Relaxed structures: Immm Na2PtO2(011) on Fm-3m CaF2(110)

5 cells of Na2PtO2(011) on 4 of CaF2(110), with [5-11] along [1-1-1]; the film is strained by +4.4% and −2.1% in the plane and −0.9% along its normal. The learned potential PET-MAD placed the film on the substrate, for up to three pairs of terminations. DFT then relaxed up to 6 Å on each side of the interface, with the rest of the substrate held and the rest of the film rigid, and the same atoms of each slab alone.

The interface (40 Ca, 80 F, 50 Na, 50 O and 25 Pt atoms), relaxed in r2SCAN+rVV10:
245
Lattice="7.6747 5.4269 0 -7.6747 5.4269 0 0 0 51.2" pbc="T T F"
F 0.003 1.426 6.764
F -3.834 4 6.772
F 0.003 4 6.772
F 3.841 4 6.772
F -3.835 6.853 6.764
F 0.003 6.853 6.764
F 3.84 6.853 6.764
F 0.003 9.427 6.772
Ca -1.916 2.713 6.952
Ca 1.922 2.713 6.952
Ca -1.916 8.14 6.952
Ca 1.921 8.14 6.952
Ca 0.001 0 8.623
Ca -3.836 5.427 8.623
Ca 0.001 5.427 8.623
Ca 3.839 5.427 8.623
F -5.754 4.078 8.728
F -1.916 4.078 8.728
F 1.921 4.078 8.728
F 5.758 4.078 8.728
F -5.754 6.775 8.726
F -1.917 6.775 8.726
F 1.921 6.775 8.726
F 5.758 6.775 8.726
F 0.001 1.355 10.61
Ca -1.918 2.713 10.646
Ca 1.919 2.713 10.646
F -3.836 4.071 10.611
F 0.001 4.071 10.611
F 3.839 4.071 10.611
F -3.836 6.782 10.61
F 0.001 6.782 10.61
F 3.839 6.782 10.61
Ca -1.918 8.14 10.646
Ca 1.919 8.14 10.646
F 0.001 9.498 10.611
Ca 0 0 12.54
F -1.919 1.357 12.54
F 1.919 1.357 12.54
F -5.756 4.07 12.54
F -1.919 4.07 12.54
F 1.919 4.07 12.54
F 5.756 4.07 12.54
Ca -3.837 5.427 12.54
Ca 0 5.427 12.54
Ca 3.837 5.427 12.54
F -1.919 6.784 12.54
F 1.919 6.784 12.54
F 0 1.357 14.458
Ca -1.919 2.713 14.458
Ca 1.919 2.713 14.458
F -3.837 4.07 14.458
F 0 4.07 14.458
F 3.837 4.07 14.458
F -3.837 6.784 14.458
F 0 6.784 14.458
F 3.837 6.784 14.458
Ca -1.919 8.14 14.458
Ca 1.919 8.14 14.458
F 0 9.497 14.458
Ca 0 0 16.377
F -1.919 1.357 16.377
F 1.919 1.357 16.377
F -5.756 4.07 16.377
F -1.919 4.07 16.377
F 1.919 4.07 16.377
F 5.756 4.07 16.377
Ca -3.837 5.427 16.377
Ca 0 5.427 16.377
Ca 3.837 5.427 16.377
F -1.919 6.784 16.377
F 1.919 6.784 16.377
F 0 1.357 18.296
Ca -1.919 2.713 18.296
Ca 1.919 2.713 18.296
F -3.837 4.07 18.296
F 0 4.07 18.296
F 3.837 4.07 18.296
F -3.837 6.784 18.296
F 0 6.784 18.296
F 3.837 6.784 18.296
Ca -1.919 8.14 18.296
Ca 1.919 8.14 18.296
F 0 9.497 18.296
F -1.909 1.351 20.218
F 1.919 1.363 20.226
F -5.756 4.072 20.189
F -1.904 4.071 20.206
F 1.919 4.069 20.218
F 5.742 4.071 20.206
Ca -7.668 5.424 20.215
Ca -3.844 5.424 20.215
Ca -0.001 5.421 20.213
Ca 3.838 5.421 20.213
F -1.929 6.778 20.219
F 1.919 6.773 20.215
Ca -1.91 2.714 22.122
F -3.843 4.048 22.08
F 0.017 4.073 22.15
F 3.821 4.072 22.149
F -0.02 6.77 22.148
F 3.858 6.77 22.149
Ca -1.927 8.141 22.121
Ca 1.919 8.128 22.112
F 0.006 9.475 22.079
F 0.028 1.352 22.175
Ca 1.919 2.729 22.162
F -3.866 6.778 22.176
F -5.756 4.137 23.885
F -1.968 4.139 23.903
F 5.807 4.139 23.901
Ca -0.057 5.46 24.045
Ca 3.895 5.458 24.047
F -1.906 1.431 24.108
F 1.919 4.092 24.066
Ca -3.871 5.395 24.057
F 1.918 6.794 24.059
F -1.93 6.856 24.106
Ca 0.033 10.822 24.056
F 1.917 1.485 24.225
Na -2.495 2.906 25.713
Na 0.562 2.911 25.738
Na 3.262 2.913 25.741
Na -1.35 8.332 25.712
Na 1.915 8.279 25.725
O -4.168 4.467 26.301
O 0.322 9.893 26.301
O -1.045 4.51 26.469
O 4.871 4.51 26.463
O 1.912 4.482 26.787
Pt -5.761 5.625 26.967
Pt -2.661 5.686 26.999
Pt 6.487 5.684 26.997
Pt 0.396 5.77 27.127
Pt 3.43 5.769 27.126
O 0.393 1.448 27.527
O -4.242 6.876 27.527
O -1.198 6.987 27.567
O 5.024 6.986 27.565
O 1.914 7.027 27.675
Na -4.201 3.155 28.326
Na 0.355 8.583 28.327
Na 1.912 2.996 28.438
Na -1.117 3.106 28.354
Na -2.73 8.534 28.353
Na 0.372 0.739 29.746
Na -4.209 6.168 29.746
Na -1.147 6.213 29.753
Na 1.918 6.214 29.787
Na 4.983 6.212 29.753
O -1.149 2.353 30.526
O -2.691 7.781 30.526
O 0.379 7.79 30.526
O 3.455 7.79 30.526
O 1.917 2.334 30.56
Pt -2.688 3.594 31.074
Pt 0.382 3.594 31.074
Pt 3.452 3.594 31.074
Pt -1.153 9.021 31.074
Pt 1.917 9.021 31.074
O -4.223 4.817 31.635
O -1.153 4.817 31.635
O 1.917 4.817 31.635
O 4.987 4.817 31.635
O 0.382 10.244 31.635
Na -1.152 1.005 32.384
Na -5.757 6.431 32.384
Na -2.687 6.431 32.384
Na 0.383 6.431 32.384
Na 3.453 6.431 32.384
Na -4.223 4.119 33.811
Na -1.153 4.119 33.811
Na 1.917 4.119 33.811
Na 4.986 4.119 33.811
Na 0.382 9.546 33.811
O -5.757 5.729 34.559
O -2.687 5.729 34.559
O 0.383 5.729 34.559
O 3.453 5.729 34.559
O 6.523 5.729 34.559
Pt 0.382 1.524 35.122
Pt -4.223 6.951 35.122
Pt -1.153 6.951 35.122
Pt 1.917 6.951 35.122
Pt 4.987 6.951 35.122
O -1.153 2.748 35.683
O 1.917 2.748 35.683
O -2.688 8.174 35.683
O 0.382 8.174 35.683
O 3.452 8.174 35.683
Na -5.757 4.362 36.432
Na -2.687 4.362 36.432
Na 0.383 4.362 36.432
Na 3.453 4.362 36.432
Na -1.152 9.789 36.432
Na -1.153 2.05 37.859
Na 1.917 2.05 37.859
Na -2.688 7.476 37.859
Na 0.382 7.476 37.859
Na 3.451 7.476 37.859
O -2.687 3.66 38.607
O 0.383 3.66 38.607
O 3.453 3.66 38.607
O -1.152 9.086 38.607
O 1.918 9.086 38.607
Pt -4.223 4.881 39.17
Pt -1.153 4.881 39.17
Pt 1.917 4.881 39.17
Pt 4.987 4.881 39.17
Pt 0.382 10.308 39.17
O -5.758 6.105 39.731
O -2.688 6.105 39.731
O 0.382 6.105 39.731
O 3.452 6.105 39.731
O 6.522 6.105 39.731
Na -2.689 2.292 40.494
Na 0.381 2.292 40.494
Na -4.224 7.719 40.494
Na -1.154 7.719 40.494
Na 1.916 7.719 40.494
Na -5.77 5.396 41.871
Na -2.7 5.396 41.871
Na 0.37 5.396 41.871
Na 3.44 5.396 41.871
Na 6.51 5.396 41.871
O 0.375 1.56 42.683
O -4.23 6.987 42.683
O -1.16 6.987 42.683
O 1.91 6.987 42.683
O 4.98 6.987 42.683
Pt -1.161 2.808 43.216
Pt 1.909 2.808 43.216
Pt -2.695 8.235 43.216
Pt 0.375 8.235 43.216
Pt 3.444 8.235 43.216
O -2.695 4.046 43.759
O 0.375 4.046 43.759
O 3.445 4.046 43.759
O -1.16 9.473 43.759
O 1.91 9.473 43.759
Na -7.297 5.552 44.424
Na -4.227 5.552 44.424
Na -1.158 5.552 44.424
Na 1.912 5.552 44.424
Na 4.982 5.552 44.424

The strained slab of Immm Na2PtO2(011) alone (50 Na, 50 O and 25 Pt atoms), relaxed in r2SCAN+rVV10:
125
Lattice="7.6747 5.4269 0 -7.6747 5.4269 0 0 0 32" pbc="T T F"
Na -2.684 2.983 6.717
Na 0.386 2.983 6.717
Na 3.456 2.984 6.716
Na -1.149 8.41 6.717
Na 1.921 8.411 6.716
O -4.219 4.471 7.372
O -1.149 4.471 7.373
O 1.921 4.471 7.372
O 4.99 4.471 7.372
O 0.386 9.898 7.372
Pt -5.754 5.72 7.893
Pt -2.684 5.72 7.893
Pt 0.386 5.72 7.893
Pt 3.455 5.72 7.893
Pt 6.526 5.72 7.893
O 0.385 1.539 8.435
O -4.219 6.966 8.434
O -1.149 6.966 8.435
O 1.921 6.966 8.434
O 4.99 6.966 8.434
Na -4.219 3.114 9.266
Na -1.15 3.113 9.266
Na 1.921 3.113 9.266
Na -2.684 8.54 9.266
Na 0.387 8.541 9.267
Na 0.384 0.771 10.612
Na -4.22 6.198 10.612
Na -1.15 6.198 10.612
Na 1.919 6.198 10.612
Na 4.988 6.197 10.612
O -1.151 2.363 11.412
O 1.919 2.363 11.412
O -2.686 7.79 11.412
O 0.384 7.79 11.412
O 3.454 7.79 11.412
Pt -2.686 3.608 11.944
Pt 0.384 3.608 11.944
Pt 3.454 3.608 11.944
Pt -1.151 9.035 11.944
Pt 1.919 9.035 11.944
O -4.221 4.832 12.505
O -1.151 4.832 12.505
O 1.919 4.832 12.505
O 4.988 4.832 12.505
O 0.384 10.259 12.505
Na -1.151 1.02 13.254
Na -5.755 6.446 13.254
Na -2.686 6.446 13.254
Na 0.384 6.446 13.254
Na 3.454 6.446 13.254
Na -4.222 4.134 14.681
Na -1.152 4.134 14.681
Na 1.918 4.134 14.681
Na 4.988 4.134 14.681
Na 0.383 9.561 14.681
O -5.755 5.744 15.429
O -2.685 5.744 15.429
O 0.385 5.744 15.429
O 3.455 5.744 15.429
O 6.524 5.744 15.429
Pt 0.384 1.539 15.992
Pt -4.221 6.966 15.992
Pt -1.151 6.966 15.992
Pt 1.919 6.966 15.992
Pt 4.988 6.966 15.992
O -1.151 2.762 16.553
O 1.918 2.762 16.553
O -2.686 8.189 16.553
O 0.384 8.189 16.553
O 3.454 8.189 16.553
Na -5.755 4.377 17.302
Na -2.686 4.377 17.302
Na 0.384 4.377 17.302
Na 3.454 4.377 17.302
Na -1.151 9.804 17.302
Na -1.152 2.064 18.729
Na 1.918 2.064 18.729
Na -2.687 7.491 18.729
Na 0.383 7.491 18.729
Na 3.453 7.491 18.729
O -2.685 3.675 19.477
O 0.385 3.675 19.477
O 3.455 3.675 19.477
O -1.15 9.101 19.477
O 1.92 9.101 19.477
Pt -4.221 4.896 20.04
Pt -1.151 4.896 20.04
Pt 1.919 4.896 20.04
Pt 4.988 4.896 20.04
Pt 0.384 10.323 20.04
O -5.756 6.12 20.601
O -2.686 6.12 20.601
O 0.384 6.12 20.601
O 3.454 6.12 20.601
O 6.523 6.12 20.601
Na -2.688 2.307 21.364
Na 0.382 2.307 21.364
Na -4.223 7.734 21.364
Na -1.153 7.734 21.364
Na 1.917 7.734 21.364
Na -5.768 5.411 22.741
Na -2.698 5.411 22.741
Na 0.371 5.411 22.741
Na 3.441 5.411 22.741
Na 6.511 5.411 22.741
O 0.377 1.575 23.553
O -4.228 7.002 23.553
O -1.158 7.002 23.553
O 1.912 7.002 23.553
O 4.981 7.002 23.553
Pt -1.159 2.822 24.086
Pt 1.911 2.822 24.086
Pt -2.694 8.249 24.086
Pt 0.376 8.249 24.086
Pt 3.446 8.249 24.086
O -2.693 4.061 24.629
O 0.377 4.061 24.629
O 3.447 4.061 24.629
O -1.158 9.488 24.629
O 1.912 9.488 24.629
Na -7.296 5.566 25.294
Na -4.226 5.566 25.294
Na -1.156 5.566 25.294
Na 1.914 5.566 25.294
Na 4.984 5.566 25.294
